Relaxed point defects in Bi2InNbO7 (Imma)

Each is one defect in a periodic cell, named by the atoms that it adds and removes. Nearby atoms may have rearranged, and its site needn't be the most stable one. Unless it was free, the lattice is the bulk crystal's, which may come from another functional.

One O vacancy (Bi16In8Nb8O55, charge +2), loosely relaxed in r2SCAN:
87
Lattice="7.4786 7.5782 0 7.4786 -7.5782 0 0 0 -10.6818" pbc="T T T"
Nb 11.154 -0.06 -10.611
Bi 7.597 -3.657 -10.486
Bi 7.579 3.976 -10.442
O 3.769 1.839 -9.923
O 11.058 1.843 -9.829
O 5.144 -3.501 -9.392
O 5.314 -0.263 -9.419
O 12.825 -0.16 -9.426
O 7.532 1.902 -9.375
O 5.17 4.197 -9.372
O 7.488 -5.535 -9.27
O 9.678 -3.721 -9.341
O 10.026 -0.618 -9.273
O 2.429 -0.394 -9.268
O 9.615 3.941 -9.273
O 7.514 5.629 -8.963
O 7.551 -2.134 -8.918
Bi 5.609 1.574 -8.207
Bi 12.98 1.955 -8.161
Bi 2.013 1.972 -8.139
Bi 9.394 2.044 -8.05
In 5.686 -1.948 -8.017
In 13.091 -1.748 -8.009
In 9.404 -2.089 -7.9
In 9.365 5.632 -7.91
O 3.863 -2.062 -6.956
O 11.307 -2.134 -6.936
O 5.961 -0.158 -6.794
O 13.649 0.178 -6.832
O 3.853 2.043 -6.815
O 6.244 -3.882 -6.735
O 8.792 -0.425 -6.717
O 11.222 1.981 -6.674
O 9.056 -3.875 -6.578
O 9.151 3.905 -6.559
O 1.573 -0.433 -6.383
O 6.716 5.216 -6.273
O 7.421 2.026 -5.951
Bi 3.866 -0.034 -5.477
Bi 11.035 -3.803 -5.359
Nb 7.542 0.124 -5.434
Bi 11.131 3.825 -5.396
Nb 7.392 7.425 -5.419
Nb 7.426 -3.803 -5.199
Nb 7.551 3.932 -5.177
Bi 11.114 0.061 -5.144
O 7.901 -6 -4.855
O 7.275 -1.928 -4.887
O 13.222 -0.041 -4.117
O 5.925 0.122 -4.105
O 8.93 0.296 -4.105
O 6.049 3.467 -4.112
O 7.79 5.889 -4.122
O 3.625 -1.699 -4.014
O 6.062 -4.131 -3.923
O 9.063 -3.753 -3.908
O 11.189 -1.828 -3.897
O 9.066 3.659 -3.906
O 3.562 1.688 -3.83
O 11.178 1.745 -3.711
Bi 5.62 -1.711 -2.825
In 13.084 1.727 -2.767
In 5.489 1.802 -2.817
In 9.294 -5.582 -2.704
Bi 13.088 -1.779 -2.663
In 9.342 1.899 -2.642
Bi 9.469 -2.057 -2.457
Bi 9.397 5.504 -2.503
O 7.395 1.704 -1.867
O 7.469 -5.963 -1.816
O 7.415 -1.822 -1.467
O 5.272 0.101 -1.397
O 2.417 0.36 -1.389
O 4.998 3.254 -1.384
O 4.916 -4.46 -1.321
O 9.64 -3.987 -1.267
O 12.789 0.075 -1.344
O 7.505 5.76 -1.261
O 9.792 0.362 -1.231
O 9.567 3.542 -1.222
O 11.229 -1.948 -0.734
O 3.71 -1.972 -0.604
Bi 7.355 0.161 -0.324
Bi 14.787 0.107 -0.116
Nb 3.653 -0.082 -0.009
Nb 3.856 3.746 -0.005
Nb 11.231 3.698 -0.028

One Bi vacancy (Bi15In8Nb8O56, charge -3), relaxed in r2SCAN:
87
Lattice="7.4786 7.5782 0 7.4786 -7.5782 0 0 0 -10.6818" pbc="T T T"
Nb 3.737 3.735 -10.64
Nb 11.249 3.733 -10.619
Bi 7.73 -3.678 -10.469
Bi 7.605 3.933 -10.386
O 3.901 1.888 -10.103
O 11.121 1.927 -10.091
O 2.218 -0.413 -9.553
O 9.722 -3.367 -9.467
O 9.676 4.213 -9.498
O 7.564 -5.729 -9.425
O 5.127 -3.408 -9.391
O 9.807 -0.2 -9.291
O 5.189 4.042 -9.349
O 5.005 -0.245 -9.238
O 12.631 -0.119 -9.227
O 7.425 1.708 -9.232
O 7.475 -1.978 -9.003
O 7.442 5.586 -8.973
Bi 5.328 1.706 -8.206
Bi 9.382 1.529 -8.051
In 5.635 -1.855 -8.015
In 9.328 -1.856 -8.001
In 13.047 -1.891 -8.036
In 1.849 -1.794 -8.018
Bi 13.314 1.573 -7.923
O 3.746 -1.949 -7.069
O 11.211 -1.979 -7.047
O 13.695 -0.269 -6.779
O 8.882 -0.157 -6.762
O 11.326 1.686 -6.809
O 6.081 -0.154 -6.749
O 3.647 1.843 -6.717
O 6.031 -3.367 -6.582
O 8.966 -3.386 -6.557
O 6.055 4.122 -6.604
O 1.501 -0.394 -6.493
O 8.989 4.196 -6.546
O 7.325 -5.676 -5.854
O 7.578 1.93 -5.689
Bi 10.998 -3.702 -5.62
Bi 3.59 -3.6 -5.635
Nb 7.44 -3.842 -5.399
Nb 7.439 3.795 -5.358
Nb 7.378 -0.019 -5.31
Bi 3.485 0.217 -5.276
Nb 7.526 7.502 -5.243
Bi 11.26 0.155 -5.078
O 7.595 -1.849 -4.64
O 7.46 5.698 -4.487
O 3.681 -2.071 -4.068
O 9.059 0.214 -4.058
O 13.389 0.274 -4.093
O 1.478 0.476 -4.062
O 9.026 -3.939 -4.038
O 11.214 -1.99 -3.969
O 6.001 0.261 -4.033
O 9.01 3.59 -3.954
O 6.195 -3.932 -3.85
O 6.151 3.566 -3.846
O 11.238 1.833 -3.665
O 3.746 1.851 -3.717
Bi 9.209 -1.958 -2.912
In 5.658 -5.66 -2.71
In 9.393 -5.519 -2.68
In 5.576 1.839 -2.674
In 9.358 1.867 -2.692
Bi 9.342 5.308 -2.65
Bi 5.51 -2.131 -2.601
Bi 5.597 5.355 -2.637
O 7.512 -5.705 -1.711
O 7.481 1.772 -1.724
O 5.02 3.526 -1.479
O 5.074 -4.006 -1.442
O 7.419 -1.94 -1.426
O 9.709 3.547 -1.376
O 9.694 -3.906 -1.299
O 9.701 0.227 -1.253
O 12.659 0.434 -1.28
O 2.297 0.523 -1.269
O 7.47 5.446 -1.332
O 5.311 0.235 -1.247
O 3.735 -1.885 -0.855
O 11.462 -1.879 -0.539
Bi 7.498 0.128 -0.275
Bi 0.262 0.256 -0.161
Nb 3.702 -0.092 -0.063
Nb 11.293 -0.039 -0.076

One interstitial O atom (Bi16In8Nb8O57, charge -2), loosely relaxed in r2SCAN:
89
Lattice="7.4786 7.5782 0 7.4786 -7.5782 0 0 0 -10.6818" pbc="T T T"
Bi 7.306 0.006 -10.662
O 11.292 1.844 -10.668
Bi 14.784 -0.011 -10.616
O 3.586 1.913 -10.545
O 11.217 -1.899 -9.625
O 2.355 -0.456 -9.482
O 5.253 -0.206 -9.475
O 9.684 3.974 -9.524
O 9.555 -3.802 -9.375
O 5.047 -3.448 -9.419
O 9.762 0.083 -9.352
O 12.808 0.058 -9.37
O 7.442 -5.666 -9.263
O 7.41 1.916 -9.321
O 4.999 3.665 -9.163
O 7.555 -1.875 -9.123
O 7.333 5.655 -9.088
In 5.649 -1.859 -8.114
In 9.442 -1.912 -8.11
In 12.941 -1.907 -8.107
In 9.29 5.551 -8.103
Bi 9.281 -5.521 -7.955
Bi 9.196 1.671 -7.881
Bi 13.146 1.796 -7.91
Bi 5.675 2.053 -7.866
O 3.73 -1.844 -7.134
O 11.198 -1.811 -6.905
O 6.146 -3.445 -6.782
O 8.734 -0.288 -6.836
O 6.14 4.036 -6.787
O 9.078 -3.664 -6.738
O 1.359 -0.456 -6.712
O 13.343 -0.168 -6.694
O 11.138 1.737 -6.732
O 3.716 1.793 -6.68
O 5.879 -0.355 -6.597
O 9.057 4.011 -6.631
O 7.487 -5.714 -6.288
O 7.461 1.867 -6.039
Bi 3.892 -0.277 -5.622
Nb 7.436 -3.772 -5.423
Bi 11.422 -0.142 -5.387
Nb 0.074 0.019 -5.394
Nb 7.47 3.823 -5.351
Nb 7.452 0.009 -5.278
Bi 10.972 3.602 -5.261
Bi 3.57 3.612 -5.141
O 7.502 -1.926 -4.792
O 7.47 5.684 -4.785
O 6.298 -4.403 -4.097
O 9.082 -4.017 -4.116
O 3.791 -2.046 -4.051
O 13.38 0.108 -4.051
O 5.96 0.292 -4.058
O 1.239 0.569 -4.067
O 9.055 3.411 -4.142
O 11.283 -1.999 -4.001
O 8.873 0.273 -4.006
O 6.226 3.443 -3.941
O 11.25 1.934 -3.611
O 3.761 2.145 -3.465
Bi 9.374 -1.852 -2.695
Bi 5.661 5.72 -2.708
In 9.332 -5.597 -2.593
In 13.117 1.801 -2.624
In 5.641 1.886 -2.598
In 9.376 1.873 -2.639
Bi 1.989 -1.861 -2.544
Bi 5.544 -1.872 -2.549
O 2.383 0.163 -1.576
O 7.528 1.881 -1.585
O 7.489 -5.704 -1.534
O 5.224 -3.941 -1.516
O 7.492 -1.877 -1.374
O 5.356 0.122 -1.372
O 9.783 0.109 -1.408
O 9.623 3.682 -1.436
O 7.568 5.724 -1.35
O 9.588 -3.835 -1.288
O 11.242 -1.916 -1.283
O 12.855 0.036 -1.314
O 5.282 3.603 -1.209
O 3.753 -1.903 -0.957
Nb 11.182 -0.209 -0.059
Bi 7.671 3.735 -0.068
Nb 11.273 3.715 -0.094
Bi 7.623 -3.811 -0.015
Nb 11.253 -3.609 -0.049
Nb 3.68 0.048 -0.048

One interstitial Nb atom (Bi16In8Nb9O56, charge +5), loosely relaxed in r2SCAN:
89
Lattice="7.4786 7.5782 0 7.4786 -7.5782 0 0 0 -10.6818" pbc="T T T"
Bi 7.364 -3.814 -10.611
Nb 11.215 -3.759 -10.578
Bi 7.215 -0.103 -10.577
Bi 14.824 -0.029 -10.592
Nb 3.71 0.072 -10.637
Nb 3.745 -3.76 -10.537
O 3.759 1.896 -9.755
O 11.179 1.856 -9.833
O 9.492 -3.664 -9.586
O 9.649 -0.191 -9.454
O 7.455 1.946 -9.481
O 2.202 -0.195 -9.351
O 12.771 -0.106 -9.358
O 9.572 3.951 -9.383
O 5.198 3.911 -9.287
O 7.349 -5.739 -9.249
O 5.153 -3.641 -9.165
O 5.307 -0.151 -9.219
O 7.412 5.707 -9.175
O 7.337 -1.963 -9.093
Bi 9.353 1.72 -8.272
In 9.205 -1.893 -8.184
Bi 1.88 1.836 -8.188
Bi 5.562 1.97 -8.178
In 13.098 -1.855 -8.123
Bi 12.935 1.772 -8.109
In 9.21 5.648 -8.117
In 5.546 -1.903 -7.948
O 11.123 -1.914 -7.347
O 3.594 -1.883 -7.075
O 8.57 -0.1 -7.007
O 3.728 2.063 -6.856
O 9.014 -3.65 -6.82
O 1.446 -0.229 -6.716
O 13.531 -0.213 -6.724
O 11.043 1.715 -6.66
O 5.943 4.088 -6.659
O 8.719 4.073 -6.605
O 6.124 -3.431 -6.486
O 5.813 -0.373 -6.356
Bi 11.064 -3.554 -5.977
Bi 3.586 -0.121 -5.555
O 7.608 -5.671 -5.519
Nb 7.467 -0.022 -5.464
Bi 10.825 3.9 -5.516
Nb 14.942 -0.006 -5.445
Nb 7.538 -3.724 -5.319
Nb 7.288 3.852 -5.278
O 7.178 1.88 -5.239
Bi 11.297 0.303 -5.115
O 8.182 -1.88 -5.004
O 7.125 5.722 -4.686
O 3.889 -1.89 -4.282
O 9.217 0.421 -4.212
O 9.4 -4.198 -3.977
O 1.516 -0.112 -3.988
O 8.993 3.853 -3.994
O 13.524 0.372 -3.95
O 11.355 2.086 -3.808
O 5.76 3.623 -3.809
O 6.466 -3.704 -3.677
O 6.642 -0.349 -3.575
O 3.956 1.646 -3.581
O 11.126 -2.136 -3.475
Nb 3.8 3.531 -3.051
Bi 9.03 -1.42 -2.877
Bi 13.344 -1.523 -2.763
In 5.96 1.549 -2.786
In 1.615 1.625 -2.768
In 9.444 2.077 -2.766
In 5.691 -5.548 -2.648
Bi 2.096 -1.857 -2.618
Bi 5.529 -1.99 -2.549
O 7.639 1.925 -1.698
O 9.995 0.307 -1.564
O 7.676 5.805 -1.572
O 7.481 -5.672 -1.55
O 10.035 -4.265 -1.495
O 2.486 0.269 -1.384
O 5.009 3.444 -1.409
O 7.388 -1.99 -1.322
O 12.767 0.248 -1.295
O 9.749 3.552 -1.252
O 5.057 -4.139 -1.23
O 5.305 0.281 -1.164
O 3.814 -1.87 -0.237
O 11.256 -1.875 -0.199
Bi 7.696 3.712 -0.18
Nb 11.183 0.059 -0.089

One interstitial Bi atom (Bi17In8Nb8O56, charge +5), loosely relaxed in r2SCAN:
89
Lattice="7.4786 7.5782 0 7.4786 -7.5782 0 0 0 -10.6818" pbc="T T T"
Nb 3.801 0.017 -10.612
Nb 11.142 -0.004 -10.633
Bi 7.708 -3.579 -10.499
Bi 7.488 -7.417 -10.359
O 11.135 1.904 -10.086
Bi 7.517 4.14 -10.142
O 3.785 1.921 -9.99
O 2.065 -0.187 -9.573
O 12.929 -0.175 -9.639
O 9.619 4.275 -9.472
O 5.203 4.353 -9.531
O 7.509 2.043 -9.403
O 9.74 -3.575 -9.34
O 4.988 -3.524 -9.312
O 5.107 -0.318 -9.273
O 7.495 -5.746 -9.153
O 10.03 -0.366 -9.152
O 7.539 -1.948 -8.963
O 7.48 5.874 -8.804
Bi 5.379 -5.392 -8.153
Bi 2.106 2.095 -8.073
In 5.681 -1.953 -7.956
In 2.01 -1.816 -7.966
In 12.95 -1.733 -8.017
Bi 5.682 1.695 -7.974
In 9.343 -1.963 -7.853
Bi 9.314 1.658 -7.945
O 6.061 4.027 -6.95
O 3.82 -1.91 -6.921
O 11.22 -1.877 -6.871
O 6.145 -3.787 -6.838
O 5.896 -0.152 -6.75
O 9.021 -0.145 -6.726
O 3.863 1.957 -6.704
O 11.165 1.995 -6.691
O 9.042 4.005 -6.681
O 9.137 -3.806 -6.634
O 1.505 -0.233 -6.632
O 13.416 -0.164 -6.612
O 7.474 1.816 -6.316
Nb 7.382 3.768 -5.67
O 7.51 -5.731 -5.547
O 7.497 -1.89 -5.509
Bi 3.928 -0.127 -5.468
Nb 7.465 -3.852 -5.371
Bi 11.419 -0.041 -5.422
Nb 7.532 7.47 -5.404
Nb 7.526 -0.01 -5.338
Bi 11.099 -3.866 -5.238
Bi 10.886 3.733 -5.237
O 7.453 5.557 -4.819
O 6.165 3.163 -4.17
O 5.925 0.013 -4.138
O 8.895 3.194 -4.14
O 9.037 -3.787 -3.984
O 8.867 0.026 -3.979
O 13.426 0.187 -3.987
O 3.644 -1.816 -3.86
O 3.556 1.909 -3.851
O 6.26 -3.837 -3.828
O 11.301 -1.806 -3.847
O 1.236 0.24 -3.818
O 11.35 1.967 -3.832
In 5.326 1.58 -2.828
In 5.701 -5.616 -2.692
In 9.235 -5.56 -2.672
In 9.643 1.586 -2.743
Bi 12.962 -1.382 -2.564
Bi 5.508 -2.079 -2.501
Bi 9.435 -1.991 -2.546
Bi 1.992 -1.334 -2.529
Bi 7.533 3.726 -2.529
O 7.448 1.669 -2.055
O 12.281 0.393 -1.586
O 2.653 0.446 -1.549
O 5.084 3.269 -1.467
O 7.454 -5.955 -1.357
O 5.075 -4.003 -1.401
O 9.65 3.324 -1.38
O 9.621 -3.948 -1.27
O 7.465 -1.881 -1.271
O 5.339 0.212 -1.219
O 9.559 0.211 -1.152
O 7.545 6.192 -0.974
O 11.226 -1.878 -0.774
O 3.664 -1.86 -0.708
Bi 7.416 0.204 -0.26
Nb 3.881 3.772 -0.113
Nb 11.072 3.771 -0.103

One interstitial Bi atom (Bi17In8Nb8O56, charge +3), loosely relaxed in r2SCAN:
89
Lattice="7.4786 7.5782 0 7.4786 -7.5782 0 0 0 -10.6818" pbc="T T T"
Nb 11.195 -0.101 -10.657
Nb 3.714 -0.022 -10.659
Nb 11.252 3.727 -10.659
Bi 7.414 -0.155 -10.529
Bi 7.392 7.473 -10.537
O 3.67 -1.903 -10.413
O 11.198 1.848 -10.359
Nb 3.832 3.751 -10.392
O 3.742 1.792 -9.71
O 9.697 -0.293 -9.453
O 12.766 -0.261 -9.474
O 7.586 -5.594 -9.381
O 7.425 1.942 -9.356
O 5.218 -3.754 -9.291
O 9.669 -3.622 -9.347
O 5.344 -0.154 -9.297
O 2.144 -0.127 -9.285
O 9.576 3.775 -9.347
O 5.243 3.978 -9.192
O 7.421 -1.883 -9.099
O 7.536 5.719 -9.109
In 1.934 -1.955 -8.131
In 5.557 -1.949 -8.08
In 9.232 -1.877 -8.072
Bi 1.918 1.7 -8.065
Bi 5.587 1.688 -8.057
In 5.745 5.763 -8.055
Bi 5.798 -5.357 -7.912
Bi 9.211 2.135 -7.931
O 11.232 -1.846 -7.299
O 3.733 -2.013 -7.053
O 11.254 2.333 -7.033
O 6.294 -3.533 -6.773
O 1.418 -0.339 -6.75
O 6.019 -0.29 -6.735
O 3.77 2.075 -6.685
O 8.927 4.009 -6.659
O 9.004 -0.332 -6.554
O 9.093 -3.371 -6.546
O 13.407 -0.308 -6.521
O 6.009 4.258 -6.543
O 7.443 1.899 -5.999
O 7.549 -5.699 -5.931
Bi 11.215 -3.447 -5.876
Bi 11.239 0.175 -5.634
Nb 0.06 -0.028 -5.458
Nb 7.432 -0.007 -5.477
Bi 10.987 3.943 -5.495
Nb 7.618 -3.815 -5.234
Nb 7.319 3.758 -5.205
Bi 3.759 0.172 -5.073
O 7.551 -1.884 -4.639
O 7.425 5.679 -4.585
O 11.205 -1.436 -4.272
O 1.611 0.134 -4.103
O 5.857 0.149 -4.108
O 6.091 -3.995 -4.008
O 3.741 -1.779 -3.962
O 8.988 3.624 -4.039
O 9.003 -4.279 -3.934
O 11.2 1.79 -3.856
O 6.054 3.261 -3.891
O 13.815 0.4 -3.848
O 8.577 0.451 -3.85
O 3.733 1.642 -3.299
Bi 5.722 -2.006 -2.866
Bi 11.138 -3.868 -2.848
Bi 13.174 -1.361 -2.809
Bi 9.239 -1.317 -2.848
Bi 9.231 5.615 -2.796
In 9.454 2.022 -2.662
In 12.96 1.991 -2.686
In 1.549 1.553 -2.585
In 5.863 1.543 -2.538
O 7.296 -5.591 -1.554
O 4.94 -3.807 -1.504
O 7.589 -1.791 -1.477
O 9.884 0.229 -1.479
O 7.628 1.938 -1.537
O 7.376 5.803 -1.468
O 12.63 0.213 -1.435
O 5.206 -0.055 -1.261
O 2.303 0.005 -1.299
O 9.663 3.763 -1.309
O 9.778 -4.42 -1.202
O 5.011 3.096 -1.2
O 11.235 -2.046 -0.544
Bi 7.768 -3.89 -0.131
Bi 7.62 3.674 -0.106

One interstitial In atom (Bi16In9Nb8O56, charge +3), loosely relaxed in r2SCAN:
89
Lattice="7.4786 7.5782 0 7.4786 -7.5782 0 0 0 -10.6818" pbc="T T T"
Bi 7.642 3.765 -10.661
Nb 3.777 -3.812 -10.635
Nb 3.716 0.012 -10.643
Nb 11.163 -0.034 -10.643
Bi 14.755 0.002 -10.581
Nb 3.855 3.82 -10.583
Bi 7.331 -0.108 -10.538
O 3.724 -1.887 -10.426
O 11.118 1.87 -10.309
O 3.732 1.847 -9.821
O 9.658 -3.63 -9.488
O 9.661 -0.358 -9.53
O 7.469 -5.497 -9.393
O 12.74 -0.183 -9.43
O 2.199 -0.118 -9.274
O 7.497 1.949 -9.257
O 9.54 3.808 -9.325
O 5.265 3.982 -9.33
O 7.321 -1.986 -9.173
O 5.334 -0.101 -9.238
O 7.506 5.681 -9.14
O 4.951 -3.759 -9.043
In 9.182 -1.947 -8.17
Bi 1.914 1.767 -8.168
In 13.173 -1.796 -8.088
Bi 5.575 1.771 -8.069
In 9.386 5.633 -8.122
In 5.526 -1.911 -8.01
Bi 9.235 2.091 -7.907
Bi 5.788 -5.362 -7.828
O 11.176 -1.946 -7.405
O 3.682 -1.89 -6.974
O 1.213 -0.378 -6.814
O 8.769 -0.411 -6.763
O 3.702 1.895 -6.763
O 6.234 -3.498 -6.681
O 9.033 -3.469 -6.661
O 8.973 3.986 -6.662
O 5.865 -0.202 -6.62
O 11.31 1.959 -6.646
O 6.045 4.243 -6.624
O 13.307 -0.287 -6.521
O 7.508 1.915 -6.078
Bi 11.159 -3.519 -5.994
O 7.465 -5.696 -5.842
Nb 7.482 0.035 -5.492
Nb 0.023 -0.018 -5.437
Bi 10.956 3.935 -5.39
Bi 11.46 0.268 -5.302
Nb 7.633 -3.782 -5.216
Bi 3.918 0.072 -5.212
Nb 7.316 3.803 -5.249
O 7.596 -1.866 -4.631
O 7.34 5.674 -4.546
O 5.901 0.082 -4.061
O 9.003 3.65 -4.059
O 9.119 -4.214 -4.026
O 11.291 -2.111 -4.016
O 1.386 0.132 -4.021
O 13.372 0.31 -3.989
O 8.698 0.479 -3.955
O 6.062 3.215 -3.98
O 6.199 -3.991 -3.887
O 3.773 -1.855 -3.931
O 11.239 1.979 -3.745
O 3.778 1.62 -3.411
In 3.713 3.65 -3.045
Bi 9.25 -1.341 -2.861
Bi 5.743 -1.98 -2.822
Bi 9.25 5.683 -2.766
Bi 13.196 -1.474 -2.673
In 5.564 -5.59 -2.609
In 1.722 1.63 -2.623
In 5.836 1.574 -2.551
In 9.406 2.069 -2.63
O 7.431 -5.696 -1.587
O 10.056 0.27 -1.594
O 7.637 -1.71 -1.47
O 7.615 1.865 -1.51
O 9.828 -4.25 -1.355
O 2.409 0.011 -1.359
O 5.028 3.256 -1.385
O 7.468 5.817 -1.384
O 5.119 -3.857 -1.326
O 12.805 0.229 -1.327
O 9.711 3.803 -1.301
O 5.286 -0.017 -1.202
O 11.309 -1.956 -0.601
Bi 7.799 -3.842 -0.196

One interstitial In atom (Bi16In9Nb8O56, charge +1), loosely relaxed in r2SCAN:
89
Lattice="7.4786 7.5782 0 7.4786 -7.5782 0 0 0 -10.6818" pbc="T T T"
Nb 11.201 -0.104 -10.679
Nb 3.727 -0.016 -10.653
Bi 7.446 -0.185 -10.546
Bi 7.427 7.413 -10.54
O 3.708 -1.895 -10.425
O 11.21 1.857 -10.424
Nb 3.774 3.718 -10.337
O 3.745 1.758 -9.652
O 12.779 -0.259 -9.502
O 7.607 -5.683 -9.351
O 5.273 -3.76 -9.367
O 9.704 -0.241 -9.444
O 9.63 3.796 -9.353
O 2.137 -0.153 -9.295
O 5.366 -0.165 -9.312
O 7.378 1.893 -9.342
O 9.696 -3.631 -9.216
O 5.285 3.95 -9.198
O 7.457 -1.862 -9.089
O 7.526 5.717 -9.088
In 1.936 -1.961 -8.116
In 5.562 -1.961 -8.102
In 5.715 5.741 -8.06
Bi 5.785 -5.356 -7.966
In 9.256 -1.848 -8.043
Bi 1.91 1.656 -8.002
Bi 5.593 1.652 -8.001
Bi 9.208 2.165 -7.971
O 11.235 -1.787 -7.227
O 3.748 -2.03 -7.077
O 11.239 2.417 -7.047
O 6.278 -3.55 -6.831
O 6.046 -0.293 -6.762
O 1.454 -0.313 -6.747
O 8.904 4.009 -6.694
O 9.028 -0.285 -6.559
O 13.45 -0.299 -6.589
O 9.097 -3.313 -6.484
O 3.757 2.064 -6.54
O 5.954 4.265 -6.517
O 7.411 1.906 -6.09
O 7.577 -5.685 -6.046
Bi 11.253 0.194 -5.769
Bi 11.21 -3.444 -5.743
Nb 0.053 -0.026 -5.447
Nb 7.441 -0.014 -5.449
Bi 11.04 3.954 -5.45
Nb 7.603 -3.843 -5.264
Nb 7.341 3.735 -5.261
Bi 3.735 0.224 -4.992
O 7.525 -1.878 -4.694
O 7.437 5.691 -4.664
O 11.189 -1.263 -4.295
O 5.989 -3.953 -4.092
O 1.582 0.183 -4.084
O 5.867 0.185 -4.116
O 9.002 3.646 -4.065
O 8.854 -4.309 -3.916
O 8.587 0.47 -3.893
O 13.773 0.457 -3.945
O 11.191 1.873 -3.868
O 6.168 3.227 -3.895
O 3.717 -1.788 -3.826
O 3.737 1.69 -3.297
Bi 9.284 -1.413 -2.907
Bi 13.111 -1.404 -2.898
Bi 5.732 -2.022 -2.842
Bi 9.191 5.588 -2.784
In 11.204 -3.791 -2.725
In 9.449 2.003 -2.679
In 12.962 2.003 -2.712
In 1.638 1.612 -2.555
In 5.816 1.579 -2.542
O 7.304 -5.59 -1.581
O 7.626 1.938 -1.558
O 5.031 -3.784 -1.495
O 9.865 0.158 -1.504
O 12.584 0.175 -1.505
O 7.637 -1.913 -1.436
O 9.733 3.784 -1.39
O 7.272 5.679 -1.428
O 2.297 -0.01 -1.288
O 5.21 -0.048 -1.269
O 9.806 -4.46 -1.085
O 5.127 3.106 -1.091
O 11.22 -2.055 -0.378
Bi 7.751 -3.932 -0.13
Bi 7.327 3.633 -0.138
Nb 11.21 3.74 -0.014

One interstitial In atom (Bi16In9Nb8O56, charge +2, atomic moments summing to 0.8 μB), loosely relaxed in r2SCAN:
89
Lattice="7.4786 7.5782 0 7.4786 -7.5782 0 0 0 -10.6818" pbc="T T T"
Nb 3.777 -3.828 -10.67
Nb 3.714 0.002 -10.669
Nb 11.189 -0.085 -10.643
Bi 7.381 7.473 -10.561
O 3.676 -1.89 -10.466
Bi 7.383 -0.147 -10.543
O 11.223 1.866 -10.404
Nb 3.83 3.753 -10.425
O 3.744 1.797 -9.714
O 12.788 -0.232 -9.483
O 7.59 -5.645 -9.379
O 9.723 -0.223 -9.399
O 7.426 1.904 -9.353
O 9.586 3.762 -9.351
O 5.201 -3.744 -9.284
O 9.668 -3.625 -9.327
O 5.348 -0.159 -9.292
O 2.173 -0.138 -9.271
O 5.247 3.974 -9.211
O 7.449 -1.859 -9.09
O 7.537 5.718 -9.127
In 5.588 -1.944 -8.068
In 9.268 -1.859 -8.068
Bi 1.926 1.685 -8.06
In 9.405 5.616 -8.138
In 5.732 5.762 -8.079
Bi 5.591 1.678 -8.038
Bi 5.806 -5.366 -7.922
Bi 9.215 2.095 -7.934
O 11.246 -1.84 -7.283
O 3.742 -2.062 -7.101
O 11.258 2.245 -6.989
O 6.287 -3.539 -6.769
O 1.384 -0.356 -6.762
O 6.053 -0.279 -6.744
O 3.771 2.001 -6.651
O 8.959 4.007 -6.658
O 13.424 -0.277 -6.587
O 6.034 4.279 -6.554
O 9.099 -3.345 -6.526
O 9.04 -0.295 -6.547
O 7.454 1.904 -6.019
O 7.555 -5.696 -5.917
Bi 11.223 -3.433 -5.832
Bi 11.326 0.2 -5.562
Nb 7.465 -0.019 -5.459
Bi 10.989 3.962 -5.512
Nb 0.048 -0.049 -5.447
Nb 7.637 -3.831 -5.238
Nb 7.33 3.743 -5.231
Bi 3.765 0.226 -5.024
O 7.532 -1.879 -4.65
O 7.435 5.683 -4.589
O 11.169 -1.529 -4.311
O 1.538 0.176 -4.074
O 5.867 0.196 -4.117
O 6.11 -3.994 -3.986
O 13.614 0.345 -3.962
O 8.989 3.638 -4.031
O 9.015 -4.234 -3.933
O 3.728 -1.812 -3.946
O 8.608 0.436 -3.853
O 6.075 3.274 -3.918
O 11.184 1.815 -3.805
O 3.725 1.666 -3.336
In 11.095 -3.85 -2.853
Bi 5.718 -2.034 -2.872
Bi 13.12 -1.451 -2.805
Bi 9.25 -1.371 -2.825
Bi 9.215 5.6 -2.808
In 12.968 1.962 -2.684
In 1.606 1.615 -2.572
In 9.43 2.016 -2.648
In 5.81 1.608 -2.548
O 7.301 -5.614 -1.577
O 4.95 -3.801 -1.516
O 7.577 -1.849 -1.461
O 9.87 0.209 -1.464
O 7.6 1.949 -1.545
O 7.351 5.743 -1.465
O 12.636 0.169 -1.446
O 2.308 0.04 -1.293
O 9.651 3.771 -1.313
O 9.75 -4.379 -1.179
O 5.228 0.002 -1.24
O 4.99 3.166 -1.234
O 11.211 -2.011 -0.466
Bi 7.793 -3.899 -0.124
Bi 7.609 3.676 -0.095
